Relaxed structures from a DFT study of Sc in place of Al paired with Sc in place of Al at the 180° domain wall on (21-30) in wurtzite AlN

They can include metastable forms and reference structures, such as a clean host or a free molecule. Learned potentials proposed many of the starting structures, and made any amorphous part.

The defect with the wall at one place (Al106N108Sc2), relaxed in r2SCAN+rVV10:
216
Lattice="9.9454 0 0 0 8.2116 0 -0.0002 2.931 27.5021" pbc="T T T"
N 2.645 0.241 0.376
N 7.618 0.241 0.374
Al 4.559 0.252 0.381
Al 9.531 0.252 0.38
N 0.159 1.981 0.711
Al 2.072 1.97 0.716
N 5.13 1.982 0.713
Al 7.044 1.969 0.713
N 2.641 5.528 1.395
Al 4.56 5.53 1.403
N 7.613 5.528 1.393
Al 9.533 5.53 1.401
N 0.172 7.277 1.704
Al 2.057 7.272 1.698
N 5.144 7.278 1.706
Al 7.029 7.272 1.696
N 2.655 2.592 2.382
Al 4.544 2.589 2.377
N 7.628 2.592 2.378
Al 9.517 2.589 2.374
N 0.169 4.34 2.718
Al 2.059 4.346 2.714
N 5.142 4.34 2.721
Al 7.032 4.346 2.711
N 2.65 7.868 3.392
Al 4.545 7.869 3.397
N 7.622 7.868 3.389
Al 9.518 7.869 3.393
N 0.165 1.414 3.723
Al 2.061 1.413 3.73
N 5.136 1.414 3.729
Al 7.033 1.413 3.724
N 2.651 4.932 4.408
Al 4.545 4.931 4.41
N 7.623 4.932 4.403
Al 9.519 4.931 4.407
N 0.164 6.689 4.736
Al 2.062 6.691 4.741
N 5.136 6.69 4.742
Al 7.034 6.69 4.736
N 2.651 2.003 5.418
Al 4.546 2.002 5.418
N 7.623 2.005 5.406
Al 9.52 2.002 5.409
N 0.164 3.757 5.753
Al 2.061 3.76 5.758
N 5.136 3.759 5.76
Al 7.034 3.761 5.752
N 2.65 7.278 6.433
Al 4.546 7.277 6.433
N 7.622 7.278 6.426
Al 9.52 7.278 6.425
N 0.167 0.824 6.749
Al 7.03 0.825 6.745
Al 2.062 0.826 6.764
N 5.134 0.824 6.766
N 2.649 4.348 7.449
Al 4.546 4.348 7.45
Al 9.52 4.346 7.442
N 7.623 4.351 7.439
N 0.163 6.104 7.776
Al 2.06 6.106 7.785
N 5.136 6.107 7.789
Al 7.034 6.107 7.78
N 7.62 1.419 8.417
Al 9.516 1.415 8.43
N 2.654 1.415 8.453
Al 4.546 1.415 8.457
N 0.164 3.165 8.787
Al 2.061 3.17 8.797
N 5.135 3.172 8.8
Al 7.031 3.168 8.779
N 2.652 6.694 9.478
Al 4.547 6.695 9.482
N 7.619 6.7 9.475
Al 9.521 6.694 9.466
N 0.172 8.456 9.765
Al 2.058 8.454 9.799
N 5.132 8.457 9.82
Al 7.033 8.472 9.77
N 2.654 3.755 10.489
Al 4.547 3.758 10.494
N 7.62 3.76 10.458
Al 9.514 3.752 10.473
N 0.172 5.497 10.793
Al 2.059 5.511 10.821
N 5.13 5.521 10.84
Al 7.03 5.496 10.807
N 7.666 9.133 11.391
Al 9.543 9.065 11.443
N 2.624 9.054 11.498
Al 4.514 9.052 11.507
Al 7.036 2.617 11.828
N 0.164 2.609 11.855
Al 2.056 2.602 11.854
N 5.136 2.591 11.857
N 7.663 5.947 12.503
N 2.624 6.08 12.528
Al 4.513 6.086 12.535
Al 9.541 6.059 12.486
N 0.156 7.826 12.727
Al 2.064 7.852 12.837
N 4.986 7.868 12.89
Sc 7.06 7.861 12.869
N 2.665 3.183 13.545
N 7.614 3.134 13.564
Al 4.548 3.172 13.559
Al 9.512 3.205 13.553
Al 2.052 4.928 13.907
N 5.142 4.929 13.898
Al 7.032 4.889 13.909
N 0.165 4.955 13.899
N 2.555 8.447 14.597
Al 4.482 8.456 14.612
Sc 9.633 8.457 14.639
N 7.589 8.48 14.736
Al 2.102 2.043 14.912
N 5.079 1.996 14.916
Al 7.012 2.002 14.932
N 0.209 2.169 14.932
N 2.66 5.506 15.578
Al 4.566 5.532 15.581
N 7.601 5.514 15.588
Al 9.527 5.492 15.607
N 5.088 7.276 15.945
Al 2.098 7.223 15.976
Al 7.016 7.242 15.974
N 0.214 7.139 16.076
Al 0.288 2.623 16.726
N 2.205 2.59 16.712
Al 5.207 2.599 16.705
N 7.115 2.591 16.704
Al 2.76 4.325 17.039
N 4.669 4.341 17.034
Al 7.701 4.31 17.045
N 9.608 4.316 17.062
N 2.211 7.875 17.74
Al 5.207 7.871 17.735
N 7.125 7.857 17.739
Al 0.29 7.85 17.777
Al 2.772 9.621 18.038
N 4.65 9.625 18.038
Al 7.728 9.605 18.008
N 9.625 9.608 18.017
Al 0.268 4.938 18.71
N 2.161 4.939 18.706
Al 5.248 4.934 18.708
N 7.134 4.936 18.715
Al 2.766 6.686 19.061
N 4.649 6.68 19.061
Al 7.728 6.689 19.057
N 9.618 6.681 19.085
Al 0.267 10.209 19.723
N 2.163 10.212 19.725
Al 5.252 10.212 19.726
N 7.148 10.207 19.714
Al 2.754 3.756 20.058
N 4.652 3.756 20.056
Al 7.732 3.753 20.058
N 9.627 3.754 20.06
N 2.167 7.276 20.748
Al 5.246 7.275 20.746
N 7.138 7.275 20.748
Al 0.271 7.273 20.76
Al 2.756 9.037 21.073
N 4.654 9.035 21.071
Al 7.729 9.034 21.07
N 9.626 9.034 21.074
Al 0.27 4.34 21.75
N 2.167 4.345 21.747
Al 5.242 4.342 21.747
N 7.139 4.342 21.746
Al 2.757 6.1 22.092
N 4.653 6.098 22.089
Al 7.729 6.099 22.091
N 9.624 6.095 22.098
Al 0.269 9.622 22.765
N 2.167 9.623 22.765
Al 5.242 9.622 22.764
N 7.139 9.623 22.762
Al 2.758 3.17 23.094
N 4.653 3.169 23.096
Al 7.73 3.169 23.094
N 9.625 3.168 23.099
Al 0.27 6.687 23.78
N 2.167 6.687 23.779
Al 5.243 6.688 23.776
N 7.139 6.686 23.778
Al 2.758 8.444 24.108
N 4.654 8.445 24.112
Al 7.73 8.443 24.107
N 9.626 8.444 24.113
Al 0.272 3.754 24.791
N 2.162 3.761 24.784
Al 5.244 3.755 24.79
N 7.134 3.76 24.783
Al 2.76 5.511 25.129
N 4.648 5.509 25.123
Al 7.732 5.511 25.128
N 9.621 5.508 25.125
Al 0.274 9.04 25.806
N 2.159 9.035 25.799
Al 5.247 9.04 25.806
N 7.132 9.034 25.797
Al 2.744 10.782 26.102
N 4.662 10.784 26.109
Al 7.716 10.782 26.101
N 9.635 10.783 26.109
Al 0.26 6.13 26.789
N 2.174 6.119 26.793
Al 5.231 6.131 26.789
N 7.145 6.119 26.791
Al 2.745 7.848 27.124
Al 7.718 7.848 27.122
N 4.659 7.86 27.129
N 9.631 7.859 27.128

The defect with the wall at one place (Al106N108Sc2), relaxed in r2SCAN+rVV10:
216
Lattice="9.9454 0 0 0 8.2116 0 -0.0002 2.931 27.5021" pbc="T T T"
N 2.646 0.241 0.376
N 7.618 0.241 0.374
Al 4.559 0.252 0.381
Al 9.531 0.252 0.38
N 0.159 1.981 0.711
Al 2.073 1.97 0.715
N 5.13 1.982 0.712
Al 7.044 1.97 0.713
N 2.642 5.528 1.395
Al 4.56 5.53 1.403
N 7.614 5.529 1.393
Al 9.533 5.53 1.401
N 0.172 7.277 1.704
Al 2.057 7.272 1.698
N 5.144 7.278 1.706
Al 7.029 7.272 1.696
N 2.656 2.592 2.382
Al 4.544 2.589 2.377
N 7.628 2.592 2.377
Al 9.517 2.589 2.374
N 0.17 4.34 2.719
Al 2.06 4.346 2.715
N 5.142 4.34 2.721
Al 7.032 4.346 2.712
N 2.651 7.867 3.393
Al 4.546 7.869 3.397
N 7.623 7.867 3.389
Al 9.519 7.869 3.394
N 0.166 1.414 3.723
Al 2.062 1.413 3.73
N 5.137 1.414 3.729
Al 7.033 1.413 3.723
N 2.651 4.931 4.409
Al 4.546 4.931 4.411
N 7.624 4.932 4.404
Al 9.519 4.931 4.407
N 0.165 6.688 4.737
Al 2.063 6.69 4.741
N 5.137 6.689 4.743
Al 7.035 6.689 4.737
N 2.652 2.002 5.417
Al 4.547 2.001 5.418
N 7.624 2.004 5.406
Al 9.52 2.001 5.408
N 0.165 3.757 5.754
Al 2.061 3.759 5.758
N 5.137 3.758 5.76
Al 7.034 3.76 5.752
N 2.651 7.277 6.434
Al 4.547 7.277 6.434
N 7.623 7.277 6.426
Al 9.521 7.277 6.426
N 0.168 0.824 6.749
Al 7.031 0.825 6.745
Al 2.063 0.825 6.764
N 5.135 0.824 6.766
N 7.624 4.35 7.441
Al 9.521 4.345 7.444
N 2.65 4.346 7.45
Al 4.547 4.347 7.45
N 0.164 6.103 7.777
Al 2.061 6.104 7.786
N 5.137 6.106 7.79
Al 7.035 6.106 7.781
N 7.621 1.418 8.416
Al 9.517 1.414 8.429
N 2.655 1.414 8.452
Al 4.548 1.414 8.456
N 0.165 3.163 8.789
Al 2.062 3.168 8.799
N 5.136 3.172 8.801
Al 7.033 3.167 8.781
N 2.653 6.692 9.48
Al 4.548 6.694 9.483
N 7.62 6.699 9.476
Al 9.522 6.692 9.467
N 0.173 8.454 9.763
Al 2.059 8.453 9.798
N 5.134 8.456 9.819
Al 7.034 8.471 9.769
Al 9.515 3.75 10.476
N 2.655 3.753 10.492
Al 4.548 3.757 10.495
N 7.621 3.759 10.461
N 0.173 5.494 10.795
Al 2.06 5.509 10.823
N 5.131 5.52 10.842
Al 7.032 5.495 10.809
N 7.668 9.134 11.388
Al 9.545 9.064 11.44
N 2.626 9.053 11.494
Al 4.514 9.052 11.503
Al 7.039 2.616 11.834
N 0.165 2.606 11.861
Al 2.059 2.599 11.858
N 5.138 2.589 11.858
N 7.663 5.949 12.505
N 2.626 6.079 12.532
Al 4.515 6.084 12.54
Al 9.543 6.054 12.49
N 0.161 7.822 12.719
Al 2.068 7.853 12.834
N 4.985 7.869 12.886
Sc 7.058 7.866 12.865
N 7.611 3.128 13.571
N 2.662 3.174 13.551
Al 4.551 3.171 13.556
Al 9.515 3.205 13.557
Al 2.053 4.925 13.905
N 5.136 4.931 13.906
Al 7.033 4.888 13.905
N 0.161 4.957 13.909
Sc 9.637 8.448 14.625
N 2.551 8.45 14.593
Al 4.485 8.45 14.606
N 7.588 8.48 14.729
Al 2.079 2.049 14.944
N 5.105 1.997 14.932
Al 7.004 2.008 14.973
N 0.217 2.17 14.965
N 2.663 5.49 15.605
Al 4.542 5.509 15.614
N 7.617 5.504 15.605
Al 9.512 5.478 15.64
N 5.079 7.269 15.938
Al 2.099 7.23 15.968
Al 7.014 7.246 15.963
N 0.208 7.144 16.066
N 2.658 2.606 16.626
Al 4.561 2.62 16.619
N 7.604 2.609 16.635
Al 9.521 2.631 16.64
N 0.15 4.336 16.992
Al 2.063 4.329 16.956
Al 7.042 4.337 16.96
N 5.134 4.35 16.955
N 7.117 7.848 17.732
N 2.206 7.872 17.733
Al 5.205 7.874 17.724
Al 0.288 7.855 17.769
N 4.669 9.616 18.048
Al 7.707 9.579 18.048
N 9.627 9.589 18.043
Al 2.757 9.606 18.057
N 2.178 4.945 18.732
Al 5.228 4.943 18.739
N 7.147 4.94 18.735
Al 0.257 4.948 18.753
Al 2.767 6.683 19.055
N 4.646 6.686 19.057
Al 7.729 6.682 19.052
N 9.615 6.688 19.083
Al 0.269 10.21 19.715
N 2.16 10.217 19.722
Al 5.251 10.213 19.718
N 7.139 10.21 19.722
N 9.621 3.749 20.063
Al 2.757 3.76 20.053
N 4.648 3.752 20.058
Al 7.731 3.754 20.052
N 2.167 7.281 20.744
Al 5.245 7.281 20.744
N 7.138 7.279 20.744
Al 0.271 7.28 20.76
Al 2.755 9.038 21.074
N 4.652 9.039 21.071
Al 7.73 9.035 21.075
N 9.626 9.039 21.076
N 2.166 4.344 21.747
Al 5.243 4.342 21.749
N 7.139 4.341 21.746
Al 0.27 4.34 21.753
Al 2.756 6.101 22.087
N 4.652 6.1 22.085
Al 7.727 6.099 22.087
N 9.624 6.096 22.094
Al 0.269 9.624 22.766
N 2.167 9.625 22.764
Al 5.241 9.623 22.763
N 7.138 9.624 22.764
Al 2.757 3.172 23.095
N 4.652 3.17 23.097
Al 7.729 3.171 23.094
N 9.624 3.169 23.1
Al 0.27 6.688 23.778
N 2.166 6.688 23.777
Al 5.242 6.689 23.773
N 7.138 6.687 23.776
Al 2.758 8.444 24.107
N 4.653 8.445 24.111
Al 7.73 8.444 24.107
N 9.626 8.445 24.113
Al 0.271 3.755 24.792
N 2.162 3.761 24.785
Al 5.244 3.755 24.79
N 7.134 3.761 24.784
Al 2.76 5.512 25.127
N 4.648 5.51 25.121
Al 7.732 5.512 25.127
N 9.621 5.509 25.124
Al 0.274 9.04 25.807
N 2.159 9.035 25.798
Al 5.247 9.04 25.806
N 7.132 9.035 25.797
Al 2.743 10.783 26.102
N 4.662 10.784 26.109
Al 7.716 10.782 26.101
N 9.635 10.784 26.109
Al 0.26 6.131 26.789
N 2.174 6.119 26.792
Al 5.231 6.131 26.788
N 7.145 6.119 26.79
Al 2.745 7.849 27.124
Al 7.718 7.848 27.122
N 4.659 7.86 27.129
N 9.631 7.859 27.128
